Relaxed structures: C2/c SrGeO3(10-1) on P63mc CdSe(10-10)

1 cell of SrGeO3(10-1) on 3 of CdSe(10-10), with [010] along [0001]; the film is strained by −2.5% and −3.5% in the plane and +2.2% along its normal. The learned potential PET-MAD placed the film on the substrate, for up to three pairs of terminations. DFT then relaxed up to 6 Å on each side of the interface, with the rest of the substrate held and the rest of the film rigid, and the same atoms of each slab alone.

The interface (36 Cd, 24 Ge, 72 O, 36 Se and 24 Sr atoms), relaxed in r2SCAN+rVV10:
192
Lattice="0 7.0487 0 -12.9854 0 0 0 0 56" pbc="T T F"
Se -10.822 4.154 7.038
Se -6.494 4.154 7.038
Se -2.165 4.154 7.038
Cd -10.818 6.536 7.875
Cd -6.49 6.536 7.875
Cd -2.161 6.536 7.875
Cd -8.657 3.524 8.386
Cd -4.328 3.524 8.386
Cd 0 3.524 8.386
Se -8.656 0.805 8.506
Se -4.327 0.805 8.506
Se 0.001 0.805 8.506
Se -8.658 4.354 10.94
Se -4.329 4.354 10.94
Se -0.001 4.354 10.94
Cd -8.656 7.003 11.025
Cd -4.328 7.003 11.025
Cd 0.001 7.003 11.025
Se -10.821 0.87 12.218
Se -6.493 0.87 12.218
Se -2.164 0.87 12.218
Cd -10.821 3.523 12.218
Cd -6.493 3.523 12.218
Cd -2.164 3.523 12.218
Se -10.821 4.394 14.717
Se -6.493 4.394 14.717
Se -2.164 4.394 14.717
Cd -10.821 7.047 14.717
Cd -6.493 7.047 14.717
Cd -2.164 7.047 14.717
Se -8.657 0.87 15.966
Se -4.329 0.87 15.966
Se 0 0.87 15.966
Cd -8.657 3.523 15.966
Cd -4.329 3.523 15.966
Cd 0 3.523 15.966
Se -8.657 4.394 18.465
Se -4.329 4.394 18.465
Se 0 4.394 18.465
Cd -8.657 7.047 18.465
Cd -4.329 7.047 18.465
Cd 0 7.047 18.465
Se -10.821 0.87 19.715
Se -6.493 0.87 19.715
Se -2.164 0.87 19.715
Cd -10.821 3.523 19.715
Cd -6.493 3.523 19.715
Cd -2.164 3.523 19.715
Se -10.821 4.394 22.214
Se -6.493 4.394 22.214
Se -2.164 4.394 22.214
Cd -10.821 7.047 22.214
Cd -6.493 7.047 22.214
Cd -2.164 7.047 22.214
Cd -4.323 3.309 23.277
Se -8.663 0.918 23.366
Cd -0.001 3.49 23.412
Cd -8.659 3.562 23.431
Se -0.001 0.839 23.473
Se -4.33 0.719 23.657
Cd -8.797 0.061 25.814
Se -4.237 4.37 25.763
Se -12.968 4.316 25.93
Se -8.616 4.417 25.938
Cd -12.917 7.003 25.973
Cd -2.163 3.047 26.511
Cd -6.385 3.177 26.459
Cd -4.399 6.949 26.584
Cd -10.767 3.144 26.896
Se -10.815 0.621 27.348
Se -6.772 0.835 27.317
Se -1.991 0.719 27.469
O -10.658 4.461 28.647
O -4.518 6.023 28.693
Sr -8.769 5.764 29.556
Sr -2.313 5.519 29.757
Ge -11.649 4.115 29.995
Ge -5.248 6.868 29.984
O -5.101 1.599 30.1
O -11.693 2.357 30.256
O -2.898 3.362 30.405
O -0.274 4.529 30.363
O -9.396 0.672 30.547
O -6.806 6.588 30.632
Ge -4.211 2.659 31.223
O -10.768 4.92 31.341
Ge -10.715 1.356 31.351
Sr -7.441 1.956 31.372
Sr -0.973 2.084 31.359
O -4.238 6.225 31.361
O -8.161 4.433 31.922
O -1.663 6.669 32.008
O -5.445 3.35 32.191
O -11.931 0.697 32.353
O -3.345 1.7 32.497
O -9.846 2.403 32.538
Ge -9.717 4.185 32.589
Ge -3.238 6.972 32.627
Sr -6.222 5.5 32.934
Sr -12.699 5.597 32.975
O -7.039 0.964 33.517
O -0.554 3.122 33.499
O -10.519 4.554 34.062
O -4.046 6.623 34.097
Sr -11.406 2.023 34.603
Sr -4.936 2.052 34.606
Ge -7.905 0.622 34.953
Ge -1.415 3.428 34.951
O -1.325 5.214 35.103
O -7.822 5.885 35.085
O -5.714 4.243 35.259
O -12.224 6.924 35.278
O -9.485 0.922 35.503
O -2.98 3.063 35.502
O -6.932 1.361 36.273
O -0.432 2.705 36.272
Ge -6.931 4.869 36.27
Sr -10.176 5.559 36.273
Sr -3.684 5.557 36.273
Ge -0.435 6.244 36.278
O -4.384 1 37.046
O -10.863 3.145 37.041
O -8.127 4.192 37.272
O -1.651 6.872 37.29
O -6.043 5.902 37.445
O -12.528 5.229 37.462
Ge -5.95 0.639 37.597
Ge -12.443 3.442 37.593
Sr -8.945 2.043 37.943
Sr -2.429 2.017 37.937
O -3.295 4.501 38.48
O -9.789 6.66 38.467
O -0.293 3.084 39.047
O -6.788 0.93 39.063
Sr -7.633 5.548 39.586
Sr -1.163 5.576 39.589
Ge -4.131 4.146 39.936
Ge -10.626 6.952 39.934
O -10.537 1.69 40.085
O -4.048 2.361 40.068
O -1.94 0.719 40.242
O -8.45 3.4 40.261
O -5.711 4.446 40.486
O -12.192 6.587 40.485
Ge -3.157 1.345 41.253
Sr -12.896 2.033 41.256
Sr -6.403 2.034 41.256
Ge -9.647 2.72 41.261
O -3.158 4.886 41.256
O -9.644 6.229 41.255
O -0.611 4.525 42.029
O -7.089 6.67 42.023
O -4.354 0.668 42.255
O -10.863 3.348 42.273
O -8.754 1.704 42.444
O -2.269 2.378 42.427
Ge -2.176 4.163 42.58
Ge -8.669 6.967 42.576
Sr -11.641 5.541 42.919
Sr -5.171 5.567 42.926
O -12.547 0.989 43.459
O -6.05 3.065 43.465
O -3.04 4.459 44.027
O -9.524 6.649 44.023
Sr -3.867 1.986 44.592
Sr -10.363 2.073 44.593
Ge -0.334 0.624 44.944
Ge -6.827 3.428 44.947
O -6.741 5.21 45.028
O -0.245 5.893 45.025
O -11.133 4.219 45.23
O -4.647 6.889 45.225
O -1.9 0.926 45.587
O -8.394 3.127 45.59
Sr -2.62 5.469 46.146
Sr -9.114 5.64 46.148
O -12.256 1.319 46.192
O -5.765 2.734 46.195
Ge -12.336 4.891 46.241
Ge -5.844 6.214 46.241
O -0.665 4.204 47.064
O -7.158 6.9 47.065
O -9.816 0.986 47.279
O -3.324 3.067 47.269
O -4.85 5.246 47.345
O -11.346 5.86 47.347
Ge -11.433 0.58 47.671
Ge -4.938 3.478 47.668
Sr -7.742 1.946 47.808
Sr -1.252 2.11 47.803
O -12.441 1.024 48.944
O -5.939 3.03 48.944

The strained slab of C2/c SrGeO3(10-1) alone (24 Ge, 72 O and 24 Sr atoms), relaxed in r2SCAN+rVV10:
120
Lattice="0 7.0487 0 -12.9854 0 0 0 0 33.6" pbc="T T F"
O -10.65 4.585 6.621
O -4.157 6.543 6.62
Sr -2.31 5.498 7.749
Sr -8.803 5.634 7.747
Ge -11.629 4.12 7.908
Ge -5.135 7.01 7.908
O -5.192 1.733 8.219
O -11.685 2.349 8.222
O -0.259 4.509 8.336
O -6.75 6.62 8.336
O -9.4 0.672 8.517
O -2.909 3.412 8.521
Ge -10.713 1.371 9.335
Ge -4.222 2.71 9.335
Sr -7.444 1.946 9.417
Sr -0.951 2.136 9.418
O -10.792 4.857 9.377
O -4.296 6.276 9.378
O -8.164 4.462 9.98
O -1.669 6.672 9.983
O -11.92 0.711 10.354
O -5.434 3.367 10.351
O -3.329 1.701 10.547
O -9.818 2.383 10.545
Ge -9.732 4.165 10.626
Ge -3.238 6.969 10.629
Sr -6.199 5.525 10.969
Sr -12.696 5.605 10.974
O -7.033 0.945 11.542
O -0.533 3.132 11.541
O -10.519 4.527 12.107
O -4.021 6.603 12.111
Sr -11.395 2.026 12.64
Sr -4.924 2.054 12.643
Ge -7.893 0.624 12.989
Ge -1.403 3.43 12.988
O -1.313 5.216 13.139
O -7.81 5.887 13.122
O -5.702 4.245 13.296
O -12.212 6.926 13.315
O -9.473 0.924 13.54
O -2.968 3.065 13.539
O -6.92 1.363 14.31
O -0.42 2.707 14.309
Ge -6.919 4.872 14.307
Sr -10.164 5.561 14.309
Sr -3.672 5.559 14.31
Ge -0.423 6.246 14.315
O -4.372 1.003 15.082
O -10.851 3.147 15.077
O -8.116 4.194 15.309
O -1.639 6.874 15.326
O -12.516 5.231 15.498
O -6.031 5.904 15.481
Ge -5.938 0.641 15.633
Ge -12.431 3.445 15.629
Sr -8.933 2.045 15.98
Sr -2.417 2.019 15.973
O -3.283 4.503 16.517
O -9.777 6.662 16.504
O -6.776 0.932 17.1
O -0.281 3.086 17.083
Sr -7.621 5.55 17.623
Sr -1.151 5.578 17.626
Ge -4.119 4.149 17.972
Ge -10.614 6.955 17.971
O -10.525 1.692 18.122
O -4.036 2.363 18.105
O -1.929 0.721 18.279
O -8.438 3.402 18.298
O -5.699 4.448 18.523
O -12.18 6.589 18.521
Ge -3.145 1.347 19.29
Sr -12.883 2.035 19.293
Sr -6.391 2.037 19.292
Ge -9.635 2.722 19.298
O -3.146 4.888 19.293
O -9.632 6.231 19.292
O -0.599 4.527 20.065
O -7.077 6.672 20.06
O -4.342 0.67 20.292
O -10.851 3.35 20.309
O -8.742 1.707 20.481
O -2.257 2.38 20.464
Ge -2.164 4.166 20.616
Ge -8.657 6.969 20.612
Sr -11.629 5.543 20.956
Sr -5.16 5.569 20.963
O -12.535 0.991 21.496
O -6.038 3.067 21.501
O -3.028 4.461 22.064
O -9.512 6.651 22.06
Sr -3.855 1.988 22.629
Sr -10.351 2.075 22.63
Ge -0.322 0.626 22.98
Ge -6.815 3.43 22.984
O -6.729 5.212 23.064
O -0.233 5.895 23.061
O -11.121 4.221 23.266
O -4.635 6.891 23.262
O -1.888 0.928 23.624
O -8.382 3.129 23.627
O -12.244 1.321 24.229
O -5.753 2.736 24.232
Sr -2.608 5.471 24.182
Sr -9.102 5.642 24.185
Ge -12.324 4.893 24.277
Ge -5.832 6.216 24.277
O -0.653 4.206 25.1
O -7.146 6.902 25.102
O -9.804 0.988 25.316
O -3.312 3.069 25.305
O -4.838 5.248 25.382
O -11.334 5.862 25.384
Ge -11.421 0.582 25.708
Ge -4.926 3.481 25.705
Sr -7.73 1.948 25.845
Sr -1.24 2.112 25.84
O -12.429 1.027 26.98
O -5.927 3.032 26.981
